Relaxed structures: Pnma GeSe(100) on F-43m ScPtSb(110)

5 cells of GeSe(100) on 3 of ScPtSb(110), with [001] along [1-10]; the film is strained by +0.5% and −1.9% in the plane and +0.6% along its normal. The learned potential PET-MAD placed the film on the substrate, for up to three pairs of terminations. DFT then relaxed up to 6 Å on each side of the interface, with the rest of the substrate held and the rest of the film rigid, and the same atoms of each slab alone.

The interface (50 Ge, 30 Pt, 30 Sb, 30 Sc and 50 Se atoms), relaxed in r2SCAN+rVV10:
190
Lattice="4.482 0 0 0 19.0153 0 0 0 61.44" pbc="T T F"
Sb 2.244 6.236 6.794
Sb 2.244 12.575 6.794
Sb 2.244 18.913 6.794
Sc 2.244 3.084 7.074
Sc 2.244 9.422 7.074
Sc 2.244 15.761 7.074
Pt 0.001 1.497 7.156
Pt 0.001 7.836 7.156
Pt 0.001 14.174 7.156
Sb 0 3.183 9.226
Pt 2.238 4.739 9.223
Sc 0.001 6.318 9.206
Sb 0 9.521 9.226
Pt 2.238 11.078 9.223
Sc 0.001 12.657 9.206
Sb 0 15.86 9.226
Pt 2.238 17.416 9.223
Sc 0.001 18.995 9.206
Sb 2.241 0 11.458
Pt 0 1.585 11.458
Sc 2.241 3.169 11.458
Sb 2.241 6.338 11.458
Pt 0 7.923 11.458
Sc 2.241 9.508 11.458
Sb 2.241 12.677 11.458
Pt 0 14.261 11.458
Sc 2.241 15.846 11.458
Sc 0 0 13.699
Sb 0 3.169 13.699
Pt 2.241 4.754 13.699
Sc 0 6.338 13.699
Sb 0 9.508 13.699
Pt 2.241 11.092 13.699
Sc 0 12.677 13.699
Sb 0 15.846 13.699
Pt 2.241 17.431 13.699
Sb 2.241 0 15.94
Pt 0 1.585 15.94
Sc 2.241 3.169 15.94
Sb 2.241 6.338 15.94
Pt 0 7.923 15.94
Sc 2.241 9.508 15.94
Sb 2.241 12.677 15.94
Pt 0 14.261 15.94
Sc 2.241 15.846 15.94
Sc 0 0 18.181
Sb 0 3.169 18.181
Pt 2.241 4.754 18.181
Sc 0 6.338 18.181
Sb 0 9.508 18.181
Pt 2.241 11.092 18.181
Sc 0 12.677 18.181
Sb 0 15.846 18.181
Pt 2.241 17.431 18.181
Sb 2.241 0 20.422
Pt 0 1.585 20.422
Sc 2.241 3.169 20.422
Sb 2.241 6.338 20.422
Pt 0 7.923 20.422
Sc 2.241 9.508 20.422
Sb 2.241 12.677 20.422
Pt 0 14.261 20.422
Sc 2.241 15.846 20.422
Sc 4.469 12.622 22.633
Sb 0.002 15.843 22.627
Pt 2.246 17.438 22.646
Sb 4.48 3.172 22.66
Pt 2.235 4.768 22.677
Sc 4.473 6.332 22.694
Sb 4.468 9.475 22.691
Pt 2.228 11.064 22.667
Sc 0.008 18.998 22.654
Pt 0.022 1.539 24.844
Pt 4.462 14.187 24.793
Sc 2.244 15.801 24.812
Sb 2.268 0.044 24.893
Sc 2.244 3.178 24.916
Pt 4.454 7.883 24.927
Sb 2.216 12.672 24.901
Sb 2.211 6.344 24.978
Sc 2.211 9.529 24.978
Sb 0.058 15.872 26.924
Pt 2.318 17.419 26.966
Sb 4.449 3.095 27.095
Sc 0.096 0.002 27.248
Pt 2.17 4.759 27.154
Sb 4.419 9.534 27.159
Pt 2.151 11.261 27.165
Sc 4.442 12.831 27.221
Sc 4.439 6.384 27.292
Ge 2.33 16.263 29.373
Ge 2.444 4.723 29.609
Ge 2.352 11.98 29.552
Se 3.896 14.019 29.739
Ge 2.216 1.053 29.799
Ge 2.3 8.5 29.797
Se 3.972 18.168 29.961
Se 4.048 6.623 30.08
Se 4.015 2.811 30.242
Se 4.037 10.259 30.313
Se 1.694 12.278 32.097
Se 1.706 16.069 32.108
Se 1.76 4.686 32.213
Se 1.746 0.896 32.319
Ge 0.031 14.188 32.345
Se 1.78 8.469 32.385
Ge 0.106 17.978 32.526
Ge 0.074 2.846 32.728
Ge 0.156 6.572 32.685
Ge 0.101 10.395 32.773
Ge 3.499 0.879 35.288
Ge 3.499 4.682 35.288
Ge 3.499 8.485 35.288
Ge 3.499 12.288 35.288
Ge 3.499 16.091 35.288
Se 1.802 2.773 35.548
Se 1.802 6.576 35.548
Se 1.802 10.379 35.548
Se 1.802 14.182 35.548
Se 1.802 17.985 35.548
Se 4.042 0.872 37.795
Se 4.042 4.675 37.795
Se 4.042 8.479 37.795
Se 4.042 12.281 37.795
Se 4.042 16.085 37.795
Ge 1.255 2.78 38.055
Ge 1.255 6.583 38.055
Ge 1.255 10.386 38.055
Ge 1.255 14.189 38.055
Ge 1.255 17.992 38.055
Ge 2.282 0.861 40.776
Ge 2.282 4.664 40.776
Ge 2.282 8.467 40.776
Ge 2.282 12.271 40.776
Ge 2.282 16.074 40.776
Se 3.978 2.77 41.034
Se 3.978 6.573 41.034
Se 3.978 10.376 41.034
Se 3.978 14.18 41.034
Se 3.978 17.983 41.034
Se 1.734 0.869 43.28
Se 1.734 4.672 43.28
Se 1.734 8.476 43.28
Se 1.734 12.279 43.28
Se 1.734 16.082 43.28
Ge 0.038 2.763 43.54
Ge 0.038 6.566 43.54
Ge 0.038 10.369 43.54
Ge 0.038 14.172 43.54
Ge 0.038 17.976 43.54
Ge 3.499 0.879 46.26
Ge 3.499 4.682 46.26
Ge 3.499 8.485 46.26
Ge 3.499 12.288 46.26
Ge 3.499 16.091 46.26
Se 1.802 2.773 46.52
Se 1.802 6.576 46.52
Se 1.802 10.379 46.52
Se 1.802 14.182 46.52
Se 1.802 17.985 46.52
Se 4.042 0.872 48.766
Se 4.042 4.675 48.766
Se 4.042 8.479 48.766
Se 4.042 12.281 48.766
Se 4.042 16.085 48.766
Ge 1.255 2.78 49.027
Ge 1.255 6.583 49.027
Ge 1.255 10.386 49.027
Ge 1.255 14.189 49.027
Ge 1.255 17.992 49.027
Ge 2.295 0.873 51.884
Ge 2.295 4.676 51.884
Ge 2.295 8.479 51.884
Ge 2.295 12.282 51.884
Ge 2.295 16.085 51.884
Se 4.009 2.773 52.079
Se 4.009 6.576 52.079
Se 4.009 10.379 52.079
Se 4.009 14.182 52.079
Se 4.009 17.985 52.079
Se 1.757 0.869 54.367
Se 1.757 4.672 54.367
Se 1.757 8.475 54.367
Se 1.757 12.278 54.367
Se 1.757 16.081 54.367
Ge 0.041 2.77 54.558
Ge 0.041 6.573 54.558
Ge 0.041 10.377 54.558
Ge 0.041 14.18 54.558
Ge 0.041 17.983 54.558

The strained slab of Pnma GeSe(100) alone (50 Ge and 50 Se atoms), relaxed in r2SCAN+rVV10:
100
Lattice="4.482 0 0 0 19.0153 0 0 0 38.4" pbc="T T F"
Ge 2.255 0.877 6.839
Ge 2.254 4.68 6.838
Ge 2.253 8.48 6.838
Ge 2.254 12.284 6.839
Ge 2.255 16.088 6.838
Se 3.966 2.779 7.018
Se 3.966 6.58 7.018
Se 3.965 10.381 7.019
Se 3.965 14.185 7.018
Se 3.965 17.99 7.018
Se 1.73 0.876 9.312
Se 1.731 4.681 9.311
Se 1.731 8.482 9.312
Se 1.731 12.284 9.313
Se 1.73 16.087 9.312
Ge 0.021 2.779 9.51
Ge 0.02 6.581 9.51
Ge 0.02 10.383 9.511
Ge 0.019 14.185 9.51
Ge 0.02 17.989 9.51
Ge 3.475 0.867 12.331
Ge 3.475 4.67 12.331
Ge 3.475 8.473 12.331
Ge 3.475 12.276 12.331
Ge 3.475 16.079 12.331
Se 1.778 2.761 12.591
Se 1.778 6.564 12.591
Se 1.778 10.367 12.591
Se 1.778 14.17 12.591
Se 1.778 17.973 12.591
Se 4.017 0.86 14.837
Se 4.017 4.663 14.837
Se 4.017 8.466 14.837
Se 4.017 12.269 14.837
Se 4.017 16.072 14.837
Ge 1.231 2.767 15.098
Ge 1.231 6.57 15.098
Ge 1.231 10.373 15.098
Ge 1.231 14.176 15.098
Ge 1.231 17.979 15.098
Ge 2.258 0.849 17.818
Ge 2.258 4.652 17.818
Ge 2.258 8.455 17.818
Ge 2.258 12.258 17.818
Ge 2.258 16.061 17.818
Se 3.953 2.758 18.077
Se 3.953 6.561 18.077
Se 3.953 10.364 18.077
Se 3.953 14.167 18.077
Se 3.953 17.97 18.077
Se 1.709 0.857 20.323
Se 1.709 4.66 20.323
Se 1.709 8.463 20.323
Se 1.709 12.266 20.323
Se 1.709 16.069 20.323
Ge 0.013 2.751 20.583
Ge 0.013 6.554 20.583
Ge 0.013 10.357 20.583
Ge 0.013 14.16 20.583
Ge 0.013 17.963 20.583
Ge 3.475 0.867 23.302
Ge 3.475 4.67 23.302
Ge 3.475 8.473 23.302
Ge 3.475 12.276 23.302
Ge 3.475 16.079 23.302
Se 1.778 2.761 23.562
Se 1.778 6.564 23.562
Se 1.778 10.367 23.562
Se 1.778 14.17 23.562
Se 1.778 17.973 23.562
Se 4.017 0.86 25.809
Se 4.017 4.663 25.809
Se 4.017 8.466 25.809
Se 4.017 12.269 25.809
Se 4.017 16.072 25.809
Ge 1.231 2.767 26.069
Ge 1.231 6.57 26.069
Ge 1.231 10.373 26.069
Ge 1.231 14.176 26.069
Ge 1.231 17.979 26.069
Ge 2.27 0.86 28.926
Ge 2.27 4.663 28.926
Ge 2.27 8.466 28.926
Ge 2.27 12.269 28.926
Ge 2.27 16.072 28.926
Se 3.985 2.76 29.122
Se 3.985 6.563 29.122
Se 3.985 10.366 29.122
Se 3.985 14.169 29.122
Se 3.985 17.972 29.122
Se 1.733 0.857 31.409
Se 1.733 4.66 31.409
Se 1.733 8.463 31.409
Se 1.733 12.266 31.409
Se 1.733 16.069 31.409
Ge 0.017 2.758 31.601
Ge 0.017 6.561 31.601
Ge 0.017 10.364 31.601
Ge 0.017 14.167 31.601
Ge 0.017 17.97 31.601
